Relaxed point defects in CoGe2 (Cmce)

Each is one defect in a periodic cell, named by the atoms that it adds and removes. Nearby atoms may have rearranged, and its site needn't be the most stable one. Unless it was free, the lattice is the bulk crystal's, which may come from another functional.

Ca in place of one Co atom (CaCo23Ge48), relaxed in r2SCAN:
72
Lattice="10.7929 0 0 -5.3964 8.3997 5.6073 0 16.7995 22.429" pbc="T T T"
Ca 1.784 0 0
Co 9.65 0 0
Ge 5.426 0.868 0.877
Ge 8.089 1.388 1.399
Ge 2.968 1.729 1.745
Co 1.24 2.798 2.794
Co 9.493 2.82 2.836
Ge -0.007 4.705 3.681
Ge 8.053 4.115 4.227
Ge 2.68 4.217 4.213
Ge 5.36 4.719 4.722
Co -1.282 5.617 5.587
Co 1.25 5.602 5.604
Ge 5.275 6.412 6.544
Ge 2.722 7.007 6.995
Ge 8.347 6.665 7.319
Ge 0.109 6.452 7.552
Ge 5.258 9.333 7.597
Co -1.282 8.409 8.416
Co 1.252 8.394 8.405
Ge 5.36 7.516 9.292
Ge -0.004 10.324 9.301
Ge 2.664 9.787 9.822
Ge -2.742 9.807 9.897
Ge 5.352 10.322 10.337
Co 4.1 8.4 11.215
Co 6.599 8.4 11.215
Co -1.289 11.186 11.217
Co 1.218 11.191 11.219
Ge -0.017 9.275 12.093
Ge 5.381 12.082 12.099
Ge 2.671 9.773 12.61
Ge 8.062 9.778 12.557
Ge 2.665 12.503 12.601
Ge -2.723 12.596 12.607
Ge -0.03 12.096 13.126
Co 4.103 11.215 13.986
Co 6.636 11.188 14.009
Co 1.24 14.011 14.027
Co -1.294 13.984 14.051
Ge 5.366 13.103 14.91
Ge 2.673 12.603 15.429
Ge 8.062 12.696 15.435
Ge -2.726 15.426 15.427
Ge 2.666 15.421 15.479
Ge -0.015 13.117 15.937
Ge 5.38 15.924 15.943
Co 4.108 14.014 16.82
Co 6.614 14.008 16.817
Ge -0.044 14.877 17.699
Ge 2.655 15.392 18.139
Ge 8.06 15.413 18.215
Ge 5.392 14.875 18.735
Ge -0.037 17.683 18.744
Co 4.115 16.79 19.62
Co 6.648 16.805 19.632
Ge -0.138 15.866 20.44
Ge 5.505 18.747 20.484
Ge 2.95 18.534 20.717
Ge -2.675 18.192 21.041
Ge -0.121 18.787 21.493
Co 4.115 19.583 22.449
Co 6.646 19.597 22.432
Ge -0.036 20.48 23.315
Ge -2.717 20.982 23.824
Ge 2.657 21.085 23.809
Ge 5.389 20.494 24.355
Co -4.157 22.402 25.242
Co 4.097 22.379 25.201
Ge -2.428 23.47 26.291
Ge 2.693 23.811 26.637
Ge 0.029 24.331 27.159

Ca in place of one Ge atom (CaCo24Ge47), relaxed in r2SCAN:
72
Lattice="10.7929 0 0 -5.3964 8.3997 5.6073 0 16.7995 22.429" pbc="T T T"
Ge 5.396 0.901 0.882
Ge 2.657 1.43 1.36
Ge 8.136 1.43 1.36
Co 1.304 2.942 2.872
Co 9.489 2.942 2.872
Ge 0 4.785 3.702
Ge 2.724 4.253 4.244
Ge 8.069 4.253 4.244
Ge 5.396 4.716 4.704
Co -1.256 5.623 5.615
Co 1.256 5.623 5.615
Ge 5.396 6.478 6.418
Ge 2.698 7.026 6.975
Ge 8.095 7.026 6.975
Ge 0 6.497 7.531
Ca 5.396 8.936 7.886
Co -1.262 8.416 8.398
Co 1.262 8.416 8.398
Ge 0 10.319 9.293
Ge -2.694 9.849 9.779
Ge 2.694 9.849 9.779
Ge 5.396 10.396 10.347
Co 4.121 8.446 11.179
Co 6.672 8.446 11.179
Co -1.257 11.203 11.217
Co 1.257 11.203 11.217
Ge 0 9.284 12.074
Ge 5.396 12.111 12.114
Ge 2.695 9.806 12.603
Ge 8.098 9.806 12.603
Ge -2.708 12.594 12.613
Ge 2.708 12.594 12.613
Ge 0 12.089 13.118
Co 4.143 11.208 14.029
Co 6.65 11.208 14.029
Co -1.275 14.008 13.977
Co 1.275 14.008 13.977
Ge 5.396 13.107 14.911
Ge 2.717 12.611 15.412
Ge 8.076 12.611 15.412
Ge -2.755 15.414 15.397
Ge 0 15.387 15.423
Ge 2.755 15.414 15.397
Ge 0 12.956 15.877
Ge 5.396 15.919 15.922
Co 4.145 13.984 16.817
Co 6.648 13.984 16.817
Ge 0 14.945 17.848
Ge 2.717 15.403 18.194
Ge 8.076 15.403 18.194
Ge 5.396 14.888 18.719
Ge 0 17.721 18.712
Co 4.143 16.801 19.59
Co 6.65 16.801 19.59
Ge 0 15.929 20.468
Ge 5.396 18.693 20.485
Ge -2.708 18.215 20.99
Ge 2.708 18.215 20.99
Ge 0 18.675 21.601
Co 1.309 16.756 22.294
Co 9.484 16.756 22.294
Co 4.125 19.596 22.429
Co 6.668 19.596 22.429
Ge 0 20.432 23.373
Ge -2.7 21.01 23.826
Ge 2.7 21.01 23.826
Ge 5.396 20.479 24.346
Co -4.131 22.405 25.218
Co 4.131 22.405 25.218
Ge -2.663 23.798 26.587
Ge 2.663 23.798 26.587
Ge 0 24.335 27.143
